Relaxed point defects in Ru3Os2Re2Ir5 (Amm2)

Each is one defect in a periodic cell, named by the atoms that it adds and removes. Nearby atoms may have rearranged, and its site needn't be the most stable one. Unless it was free, the lattice is the bulk crystal's, which may come from another functional.

Cu in place of one Re atom (CuIr20Os8Re7Ru12), relaxed in r2SCAN:
48
Lattice="0 0 9.4684 0 -8.2075 -4.7342 8.6579 0 4.7342" pbc="T T T"
Ir 2.157 -6.837 -2.358
Ru 4.33 -6.844 -0.784
Ir 2.149 -5.473 -0.002
Ir 2.152 -2.746 -0.005
Ru 4.341 -5.474 1.58
Os 0.017 -2.725 1.575
Ru 4.312 -2.729 1.575
Ir 2.153 -6.83 2.353
Ir 6.499 -6.839 2.365
Re 2.147 -4.109 2.362
Re 6.513 -4.104 2.357
Ir 2.157 -1.37 2.376
Ru 4.353 -6.839 3.949
Os 8.655 -6.845 3.948
Ir 4.331 -4.104 3.943
Ru 8.656 -4.106 3.944
Os 8.637 -1.359 3.947
Ru 4.33 -1.363 3.951
Ir 2.152 -5.461 4.729
Ir 6.502 -5.472 4.736
Ir 2.149 -2.735 4.732
Ir 6.514 -2.735 4.734
Re 2.149 0 4.73
Re 6.524 0 4.736
Os 0.017 -5.483 6.309
Ru 4.312 -5.478 6.309
Os 8.65 -5.473 6.314
Ru 4.341 -2.734 6.314
Ru 0.013 0 6.324
Ir 4.313 0 6.325
Ru 8.623 0 6.32
Ir 6.507 -6.837 7.099
Re 2.147 -4.098 7.097
Re 6.513 -4.103 7.091
Ir 2.153 -1.377 7.087
Ir 6.499 -1.369 7.099
Os 8.637 -6.848 8.681
Ir 4.331 -4.104 8.677
Ru 8.656 -4.101 8.678
Ru 4.353 -1.369 8.683
Os 8.655 -1.362 8.682
Ir 6.514 -5.472 9.469
Ir 6.502 -2.736 9.471
Cu 2.153 0 9.465
Re 6.489 0 9.469
Os 8.65 -2.734 11.048
Ir 4.354 0 11.059
Ir 6.507 -1.37 11.833

Cu in place of one Ru atom (CuIr20Os8Re8Ru11), relaxed in r2SCAN:
48
Lattice="0 0 9.4684 0 -8.2075 -4.7342 8.6579 0 4.7342" pbc="T T T"
Ir 2.145 -6.835 -2.366
Os 0.002 -6.844 -0.786
Ru 4.329 -6.839 -0.767
Ru 0.008 -4.104 -0.788
Os 0.002 -1.367 -0.785
Ir 2.156 -5.477 -0.007
Ir 2.146 -2.738 0
Ir 4.329 -8.2 1.583
Ru 4.329 -5.473 1.579
Ru 4.329 -2.729 1.581
Ir 2.146 -6.838 2.363
Ir 6.512 -6.838 2.363
Re 2.148 -4.109 2.364
Re 6.509 -4.109 2.364
Ir 2.147 -1.366 2.366
Ru 4.329 -6.844 3.935
Ir 4.329 -4.095 3.948
Ru 4.329 -1.371 3.949
Re 2.159 -8.203 4.733
Re 6.499 -8.203 4.733
Ir 2.137 -5.479 4.734
Ir 6.521 -5.479 4.734
Ir 2.154 -2.742 4.734
Ir 6.504 -2.742 4.734
Re 2.137 -0.005 4.729
Re 6.521 -0.005 4.729
Os 0.005 -5.474 6.311
Cu 4.329 -5.451 6.32
Os 8.652 -5.474 6.311
Os 0.006 -2.736 6.316
Ru 4.329 -2.714 6.308
Os 8.652 -2.736 6.316
Ru 0.001 0.001 6.31
Ru 8.657 0.001 6.31
Ir 6.513 -6.835 7.102
Re 2.122 -4.11 7.088
Re 6.536 -4.11 7.088
Ir 2.15 -1.364 7.104
Ir 6.508 -1.364 7.104
Os 8.655 -6.844 8.682
Ir 4.329 -4.103 8.686
Ru 8.65 -4.104 8.68
Ru 4.329 -1.375 8.681
Os 8.656 -1.367 8.684
Ir 6.501 -5.477 9.462
Ir 6.512 -2.738 9.469
Ir 4.329 0 11.05
Ir 6.511 -1.366 11.835

Cu in place of one Os atom (CuIr20Os7Re8Ru12), relaxed in r2SCAN:
48
Lattice="0 0 9.4684 0 -8.2075 -4.7342 8.6579 0 4.7342" pbc="T T T"
Ru 0 -8.206 -3.151
Ir 2.161 -6.824 -2.366
Os 0 -6.843 -0.777
Ru 4.325 -6.845 -0.79
Ru 0 -4.103 -0.785
Os 0 -1.373 -0.787
Re 6.527 -8.202 0.001
Ir 2.141 -5.477 -0.006
Ir 2.159 -2.738 0
Ru 0 -8.201 1.584
Os 0 -5.47 1.583
Ru 4.336 -5.476 1.577
Os 0 -2.73 1.578
Ru 4.344 -2.735 1.582
Re 6.48 -4.113 2.349
Ir 2.158 -6.838 2.364
Ir 6.496 -6.824 2.368
Re 2.146 -4.107 2.365
Ir 2.154 -1.367 2.365
Os 0 -6.84 3.937
Ru 4.333 -6.845 3.945
Ir 4.339 -4.103 3.944
Os 0 -1.365 3.95
Ru 4.33 -1.368 3.95
Ru 0 -4.103 3.95
Re 2.131 -8.202 4.735
Ir 2.178 -5.482 4.74
Ir 6.517 -5.477 4.728
Ir 2.143 -2.742 4.733
Ir 6.499 -2.738 4.734
Re 2.158 -0.004 4.727
Ru 4.322 -5.476 6.311
Cu 0 -5.448 6.322
Os 0 -2.73 6.313
Ru 4.314 -2.735 6.316
Ir 4.33 0 6.31
Ir 6.5 -6.838 7.098
Re 2.178 -4.113 7.084
Re 6.512 -4.107 7.099
Ir 2.152 -1.364 7.105
Ir 6.504 -1.367 7.099
Ir 4.319 -4.103 8.678
Ru 4.328 -1.368 8.684
Ir 6.48 -5.482 9.474
Ir 6.515 -2.742 9.467
Re 6.499 -0.004 9.462
Ir 4.328 0 11.044
Ir 6.506 -1.364 11.839

Cu in place of one Ir atom (CuIr19Os8Re8Ru12), relaxed in r2SCAN:
48
Lattice="0 0 9.4684 0 -8.2075 -4.7342 8.6579 0 4.7342" pbc="T T T"
Os 0 -5.47 -3.154
Ir 2.145 -6.852 -2.373
Ru 4.329 -6.838 -0.786
Ru 0 -4.104 -0.788
Ir 2.143 -5.472 -0.002
Ir 2.157 -2.733 0.005
Os 0 -5.47 1.581
Ru 4.329 -5.471 1.574
Os 0 -2.737 1.581
Ru 4.329 -2.737 1.571
Ru -0.001 0 1.583
Ir 2.152 -6.84 2.365
Ir 6.506 -6.84 2.365
Re 2.148 -4.102 2.368
Re 6.51 -4.102 2.368
Ir 2.145 -1.355 2.361
Os 0.006 -6.841 3.947
Ru 4.329 -6.836 3.949
Os 8.652 -6.841 3.947
Ru 0 -4.104 3.946
Ir 4.329 -4.103 3.947
Ru 4.329 -1.369 3.948
Ir 2.157 -5.474 4.739
Ir 6.501 -5.474 4.739
Ir 2.143 -2.736 4.732
Ir 6.515 -2.736 4.732
Re 2.159 0 4.721
Re 6.499 0 4.721
Ru 4.329 -5.471 6.305
Os 0 -2.737 6.315
Ru 4.329 -2.737 6.308
Ru 0.001 0 6.318
Ir 4.329 0 6.318
Ir 6.513 -6.852 7.095
Re 2.148 -4.106 7.102
Re 6.51 -4.106 7.102
Ir 2.152 -1.367 7.099
Ir 6.506 -1.367 7.099
Ir 4.329 -4.104 8.681
Os 0.006 -1.366 8.681
Ru 4.329 -1.372 8.683
Os 8.652 -1.366 8.681
Ir 6.515 -5.472 9.466
Ir 6.501 -2.733 9.473
Re 2.122 0 9.482
Re 6.536 0 9.482
Cu 4.329 0 11.03
Ir 6.513 -1.355 11.829
